Relaxed surfaces of Zr5N7Li2 (I4/mmm)

Miller indices refer to the conventional cell with roughly a = 3.2 Å, c = 31.4 Å. A slab's termination, or an adsorbate's site, needn't be the most stable one. Unless it was free, the lattice is the bulk crystal's, which may come from another functional.

A (001) slab (2 Li, 7 N and 5 Zr atoms), relaxed in r2SCAN:
14
Lattice="3.1895 0 0 0 3.1895 0 0 0 28.7417" pbc="T T F"
N 0 0 7.542
Zr 1.595 1.595 7.77
Li 0 0 9.723
N 1.595 1.595 9.783
Zr 1.595 1.595 11.759
N 0 0 12.144
Zr 0 0 14.371
N 1.595 1.595 14.371
N 0 0 16.598
Zr 1.595 1.595 16.983
Li 0 0 19.019
N 1.595 1.595 18.958
Zr 1.595 1.595 20.971
N 0 0 21.2

A (001) slab with H added as an adsorbate (1 H, 8 Li, 28 N and 20 Zr atoms), relaxed in r2SCAN with the first 32 atoms held:
57
Lattice="6.379 0 0 0 6.379 0 0 0 28.7417" pbc="T T F"
N 0 0 6.292
N 3.189 0 6.292
N 0 3.189 6.292
N 3.189 3.189 6.292
Zr 1.595 1.595 6.52
Zr 4.784 1.595 6.52
Zr 1.595 4.784 6.52
Zr 4.784 4.784 6.52
Li 0 0 8.473
Li 3.189 0 8.473
N 1.595 1.595 8.533
N 4.784 1.595 8.533
Li 0 3.189 8.473
Li 3.189 3.189 8.473
N 1.595 4.784 8.533
N 4.784 4.784 8.533
Zr 1.595 1.595 10.509
Zr 4.784 1.595 10.509
Zr 1.595 4.784 10.509
Zr 4.784 4.784 10.509
N 0 0 10.894
N 3.189 0 10.894
N 0 3.189 10.894
N 3.189 3.189 10.894
Zr 0 0 13.121
Zr 3.189 0 13.121
N 1.595 1.595 13.121
N 4.784 1.595 13.121
Zr 0 3.189 13.121
Zr 3.189 3.189 13.121
N 1.595 4.784 13.121
N 4.784 4.784 13.121
N 0 0 15.407
N 3.189 0 15.371
N 0 3.189 15.371
N 3.189 3.189 15.393
Zr 1.596 1.596 15.679
Zr 4.783 1.596 15.679
Zr 1.596 4.783 15.679
Zr 4.783 4.783 15.679
Li 0 0 17.584
Li 3.189 0 17.723
N 1.573 1.573 17.696
N 4.806 1.573 17.696
Li 0 3.189 17.723
Li 3.189 3.189 17.693
N 1.573 4.806 17.696
N 4.806 4.806 17.696
Zr 1.626 1.626 19.671
Zr 4.753 1.626 19.671
Zr 1.626 4.753 19.671
Zr 4.753 4.753 19.671
N 3.189 0 19.933
N 0 3.189 19.933
N 3.189 3.189 19.907
N 0 0 20.185
H 0 0 21.216
